Relaxed crystal structures

Ag2BeGeSe4 (I-4), relaxed in r2SCAN+rVV10:
{"group": "I-4", "cell": {"a": 5.913, "c": 10.359}, "sites": [["Ag", "2a", 0, 0, 0], ["Ag", "2c", 0, 0.5, 0.25], ["Be", "2b", 0, 0, 0.5], ["Ge", "2d", 0, 0.5, 0.75], ["Se", "8g", 0.2032, 0.241, 0.618]]}
